Relaxed surfaces of CHBaF2 (P-3)

Miller indices refer to the conventional cell with roughly a = 4.4 Å, c = 52.2 Å. A slab's termination, or an adsorbate's site, needn't be the most stable one. Unless it was free, the lattice is the bulk crystal's, which may come from another functional.

A (0001) slab (12 Ba, 12 C, 24 F and 12 H atoms), relaxed in r2SCAN+rVV10:
60
Lattice="4.3615 0 0 -2.1808 3.7772 0 0 0 66.0275" pbc="T T F"
H 2.907 0.001 7.91
H 0.728 1.259 7.91
H 2.907 2.518 7.91
C 2.908 0 9.014
C 0.727 1.259 9.014
C -1.454 2.518 9.014
C 1.454 0 9.474
C -0.727 1.259 9.474
C 1.454 2.518 9.474
H -0.715 1.266 10.579
H 1.442 2.525 10.579
H -0.727 3.763 10.579
F 0 2.518 12.711
Ba 2.181 1.259 13.487
F 0 0 14.385
F 2.181 1.259 16.116
Ba 0 0 17.021
F 0 2.518 17.908
F 0 0 19.692
Ba 0 2.518 20.577
F 2.181 1.259 21.464
F 0 2.518 23.244
Ba 2.181 1.259 24.13
F 0 0 25.017
F 2.181 1.259 26.797
Ba 0 0 27.684
F 0 2.518 28.57
F 0 0 30.351
Ba 0 2.518 31.237
F 2.181 1.259 32.124
F 0 2.518 33.904
Ba 2.181 1.259 34.79
F 0 0 35.677
F 2.181 1.259 37.457
Ba 0 0 38.344
F 0 2.518 39.23
F 0 0 41.011
Ba 0 2.518 41.897
F 2.181 1.259 42.784
F 0 2.518 44.564
Ba 2.181 1.259 45.45
F 0 0 46.335
F 2.181 1.259 48.12
Ba 0 0 49.006
F 0 2.518 49.912
F 0 0 51.642
Ba 0 2.518 52.54
F 2.181 1.259 53.316
H 2.908 0.014 55.449
H 0.739 1.252 55.449
H 2.896 2.511 55.449
C 2.908 0 56.553
C 0.727 1.259 56.553
C -1.454 2.518 56.553
C 1.454 0 57.013
C -0.727 1.259 57.013
C 1.454 2.518 57.013
H -0.726 1.26 58.117
H 1.453 2.518 58.117
H -0.727 3.776 58.117
